Relaxed structures: Fm-3m SrF2(110) on I-42m Cu2CdSnS4(001)

4 cells of SrF2(110) on 3 of Cu2CdSnS4(001), with [001] along [100]; the film is strained by +2.1% and −3.7% in the plane and +0.7% along its normal. The learned potential PET-MAD placed the film on the substrate, for up to three pairs of terminations. DFT then relaxed up to 6 Å on each side of the interface, with the rest of the substrate held and the rest of the film rigid, and the same atoms of each slab alone.

The interface (15 Cd, 30 Cu, 72 F, 60 S, 15 Sn and 36 Sr atoms), relaxed in r2SCAN+rVV10:
228
Lattice="5.559 0 0 0 16.6769 0 0 0 57.6" pbc="T T F"
S 4.006 1.345 6.931
Cu 0.001 2.786 6.852
S 1.565 4.215 6.931
S 4.006 6.904 6.931
Cu 0.001 8.345 6.852
S 1.565 9.774 6.931
S 4.006 12.463 6.931
Cu 0.001 13.904 6.852
S 1.565 15.333 6.931
Cd 0.002 -0.001 8.437
Cd 0.002 5.559 8.437
Cd 0.002 11.117 8.437
Sn 2.784 2.78 8.466
Sn 2.784 8.339 8.466
Sn 2.784 13.898 8.466
S 1.438 1.434 9.993
S 4.131 4.121 9.993
S 1.438 6.993 9.993
S 4.131 9.68 9.993
S 1.438 12.552 9.993
S 4.131 15.239 9.993
Cu 0.003 2.775 11.168
Cu 2.784 5.553 11.165
Cu 0.003 8.334 11.168
Cu 2.784 11.112 11.165
Cu 0.003 13.893 11.168
Cu 2.784 16.671 11.165
S 4.217 1.342 12.365
S 1.342 4.217 12.365
S 4.217 6.901 12.365
S 1.342 9.776 12.365
S 4.217 12.46 12.365
S 1.342 15.335 12.365
Sn 0 0 13.885
Cd 2.78 2.78 13.885
Sn 0 5.559 13.885
Cd 2.78 8.338 13.885
Sn 0 11.118 13.885
Cd 2.78 13.897 13.885
S 1.342 1.342 15.404
S 4.217 4.217 15.404
S 1.342 6.901 15.404
S 4.217 9.776 15.404
S 1.342 12.46 15.404
S 4.217 15.335 15.404
Cu 2.78 0 16.599
Cu 0 2.78 16.599
Cu 2.78 5.559 16.599
Cu 0 8.338 16.599
Cu 2.78 11.118 16.599
Cu 0 13.897 16.599
S 4.122 1.437 17.793
S 1.437 4.122 17.793
S 4.122 6.996 17.793
S 1.437 9.681 17.793
S 4.122 12.555 17.793
S 1.437 15.24 17.793
Cd 0 0 19.313
Sn 2.78 2.78 19.313
Cd 0 5.559 19.313
Sn 2.78 8.338 19.313
Cd 0 11.118 19.313
Sn 2.78 13.897 19.313
S 1.437 1.437 20.833
S 4.122 4.122 20.833
S 1.437 6.996 20.833
S 4.122 9.681 20.833
S 1.437 12.555 20.833
S 4.122 15.24 20.833
Cu 2.78 0 22.027
Cu 0 2.78 22.027
Cu 2.78 5.559 22.027
Cu 0 8.338 22.027
Cu 2.78 11.118 22.027
Cu 0 13.897 22.027
S 4.217 1.342 23.221
S 1.342 4.217 23.221
S 4.217 6.901 23.221
S 1.342 9.776 23.221
S 4.217 12.46 23.221
S 1.342 15.335 23.221
Sn 0 0 24.741
Cd 2.78 2.78 24.741
Sn 0 5.559 24.741
Cd 2.78 8.338 24.741
Sn 0 11.118 24.741
Cd 2.78 13.897 24.741
S 1.342 1.342 26.261
S 4.217 4.217 26.261
S 1.342 6.901 26.261
S 4.217 9.776 26.261
S 1.342 12.46 26.261
S 4.217 15.335 26.261
Cu 2.786 11.127 27.44
Cu 0 13.897 27.445
Cu 2.77 16.665 27.44
Cu 0.023 2.804 27.451
Cu 2.778 5.558 27.471
Cu 5.532 8.31 27.451
S 4.117 1.444 28.591
S 1.439 9.67 28.589
S 4.112 12.568 28.63
S 1.442 15.227 28.634
S 1.418 4.14 28.692
S 4.137 6.974 28.693
Cd 0.013 0.034 30.098
Sn 2.758 2.723 30.144
Sn 2.794 8.39 30.144
Cd 5.538 11.08 30.092
Sn 2.777 13.894 30.174
Cd 5.553 5.551 30.277
S 1.433 12.477 31.622
S 4.124 15.304 31.625
S 1.548 1.288 31.695
S 4.088 4.029 31.691
S 1.465 7.075 31.684
S 4.007 9.826 31.691
Cu 5.302 2.296 32.344
Cu 0.24 8.798 32.339
Cu 5.545 13.871 32.523
F 4.393 1.486 34.047
F 1.147 9.586 34.054
Sr 2.723 11.724 34.33
F 4.176 13.707 34.263
F 1.384 14.015 34.287
Sr 2.812 16.006 34.331
Sr 2.771 3.527 34.441
Sr 2.758 7.526 34.446
F 1.415 5.495 34.461
F 4.109 5.559 34.47
F 1.703 1.379 34.699
F 3.835 9.67 34.694
F 1.357 11.759 36.299
Sr 5.548 13.863 36.344
F 4.177 15.967 36.294
Sr 0.016 1.367 36.367
F 4.162 3.395 36.4
Sr 5.545 5.526 36.392
F 1.367 7.656 36.4
Sr 5.515 9.687 36.368
F 4.142 11.829 36.383
F 1.389 15.903 36.385
F 1.355 3.468 36.459
F 4.175 7.584 36.462
F 1.385 1.34 38.435
F 4.153 1.332 38.428
Sr 2.767 3.437 38.45
F 1.378 9.717 38.429
F 4.146 9.712 38.435
Sr 2.765 11.78 38.424
F 1.379 13.844 38.414
F 4.153 13.884 38.413
Sr 2.767 15.947 38.424
F 1.392 5.54 38.457
F 4.139 5.51 38.457
Sr 2.763 7.613 38.451
Sr 5.545 1.356 40.481
F 1.369 3.441 40.481
F 4.161 3.44 40.481
Sr 5.545 5.525 40.481
F 1.369 7.611 40.481
F 4.161 7.609 40.481
Sr 5.545 9.694 40.481
F 1.369 11.78 40.481
F 4.161 11.778 40.481
Sr 5.545 13.864 40.481
F 1.369 15.949 40.481
F 4.161 15.947 40.481
F 1.381 1.355 42.537
F 4.148 1.357 42.537
Sr 2.765 3.441 42.537
F 1.381 5.524 42.537
F 4.148 5.526 42.537
Sr 2.765 7.61 42.537
F 1.381 9.694 42.537
F 4.148 9.695 42.537
Sr 2.765 11.779 42.537
F 1.381 13.863 42.537
F 4.148 13.864 42.537
Sr 2.765 15.948 42.537
Sr 5.545 1.356 44.593
F 1.369 3.441 44.593
F 4.161 3.44 44.593
Sr 5.545 5.525 44.593
F 1.369 7.611 44.593
F 4.161 7.609 44.593
Sr 5.545 9.694 44.593
F 1.369 11.78 44.593
F 4.161 11.778 44.593
Sr 5.545 13.864 44.593
F 1.369 15.949 44.593
F 4.161 15.947 44.593
Sr 2.766 3.442 46.631
Sr 2.766 7.611 46.631
Sr 2.766 11.78 46.631
Sr 2.766 15.949 46.631
F 1.381 1.355 46.662
F 4.154 1.355 46.661
F 1.381 5.524 46.662
F 4.154 5.524 46.661
F 1.381 9.693 46.662
F 4.154 9.693 46.661
F 1.381 13.862 46.662
F 4.154 13.862 46.661
F 1.366 3.438 48.686
F 4.163 3.437 48.686
F 1.366 7.608 48.686
F 4.163 7.606 48.686
F 1.366 11.777 48.686
F 4.163 11.776 48.686
F 1.366 15.946 48.686
F 4.163 15.945 48.686
Sr 5.545 1.353 48.756
Sr 5.545 5.522 48.756
Sr 5.545 9.691 48.756
Sr 5.545 13.86 48.756
Sr 2.765 3.436 50.618
Sr 2.765 7.605 50.618
Sr 2.765 11.774 50.618
Sr 2.765 15.944 50.618
F 1.451 1.352 50.734
F 4.086 1.352 50.736
F 1.451 5.521 50.734
F 4.086 5.521 50.736
F 1.451 9.69 50.734
F 4.086 9.69 50.736
F 1.451 13.859 50.734
F 4.086 13.86 50.736

The strained slab of Fm-3m SrF2(110) alone (72 F and 36 Sr atoms), relaxed in r2SCAN+rVV10:
108
Lattice="5.559 0 0 0 16.6769 0 0 0 30.24" pbc="T T F"
F 1.438 1.349 6.935
F 4.085 1.349 6.935
F 1.44 5.518 6.937
F 4.082 5.518 6.935
F 1.439 9.688 6.936
F 4.083 9.688 6.935
F 1.438 13.857 6.936
F 4.084 13.857 6.934
Sr 2.76 3.433 7.041
Sr 2.76 7.603 7.041
Sr 2.761 11.773 7.041
Sr 2.76 15.941 7.041
Sr 5.54 1.349 8.907
Sr 5.539 5.518 8.907
Sr 5.54 9.688 8.907
Sr 5.54 13.857 8.907
F 1.364 3.433 8.98
F 4.157 3.434 8.98
F 1.363 7.603 8.98
F 4.157 7.603 8.98
F 1.363 11.772 8.98
F 4.157 11.773 8.98
F 1.364 15.942 8.98
F 4.157 15.941 8.98
F 1.375 1.35 11.007
F 4.145 1.35 11.007
Sr 2.76 3.435 11.032
F 1.375 5.52 11.007
F 4.145 5.519 11.007
Sr 2.76 7.604 11.032
F 1.375 9.689 11.007
F 4.145 9.688 11.007
Sr 2.76 11.774 11.032
F 1.375 13.858 11.007
F 4.145 13.858 11.007
Sr 2.76 15.943 11.032
Sr 5.54 1.351 13.065
F 1.363 3.437 13.065
F 4.155 3.435 13.065
Sr 5.54 5.521 13.065
F 1.363 7.606 13.065
F 4.155 7.604 13.065
Sr 5.54 9.69 13.065
F 1.363 11.775 13.065
F 4.155 11.774 13.065
Sr 5.54 13.859 13.065
F 1.363 15.944 13.065
F 4.155 15.943 13.065
F 1.376 1.351 15.121
F 4.143 1.352 15.121
Sr 2.76 3.436 15.121
F 1.376 5.52 15.121
F 4.143 5.521 15.121
Sr 2.76 7.605 15.121
F 1.376 9.689 15.121
F 4.143 9.691 15.121
Sr 2.76 11.774 15.121
F 1.376 13.858 15.121
F 4.143 13.86 15.121
Sr 2.76 15.944 15.121
Sr 5.54 1.351 17.177
F 1.363 3.437 17.177
F 4.155 3.435 17.177
Sr 5.54 5.521 17.177
F 1.363 7.606 17.177
F 4.155 7.604 17.177
Sr 5.54 9.69 17.177
F 1.363 11.775 17.177
F 4.155 11.774 17.177
Sr 5.54 13.859 17.177
F 1.363 15.944 17.177
F 4.155 15.943 17.177
F 1.376 1.35 19.246
F 4.148 1.35 19.245
Sr 2.76 3.437 19.215
F 1.376 5.519 19.246
F 4.148 5.519 19.245
Sr 2.76 7.606 19.215
F 1.376 9.689 19.246
F 4.148 9.688 19.245
Sr 2.76 11.775 19.215
F 1.376 13.858 19.246
F 4.148 13.858 19.245
Sr 2.76 15.945 19.215
Sr 5.539 1.348 21.34
F 1.361 3.434 21.27
F 4.158 3.433 21.27
Sr 5.539 5.517 21.34
F 1.361 7.603 21.27
F 4.158 7.602 21.27
Sr 5.539 9.687 21.34
F 1.361 11.772 21.27
F 4.158 11.771 21.27
Sr 5.539 13.856 21.34
F 1.361 15.941 21.27
F 4.158 15.94 21.27
Sr 2.76 3.431 23.202
Sr 2.76 7.6 23.202
Sr 2.76 11.77 23.202
Sr 2.76 15.939 23.202
F 1.445 1.347 23.318
F 4.08 1.347 23.32
F 1.445 5.516 23.318
F 4.08 5.516 23.32
F 1.445 9.685 23.318
F 4.08 9.686 23.32
F 1.445 13.855 23.318
F 4.08 13.855 23.32
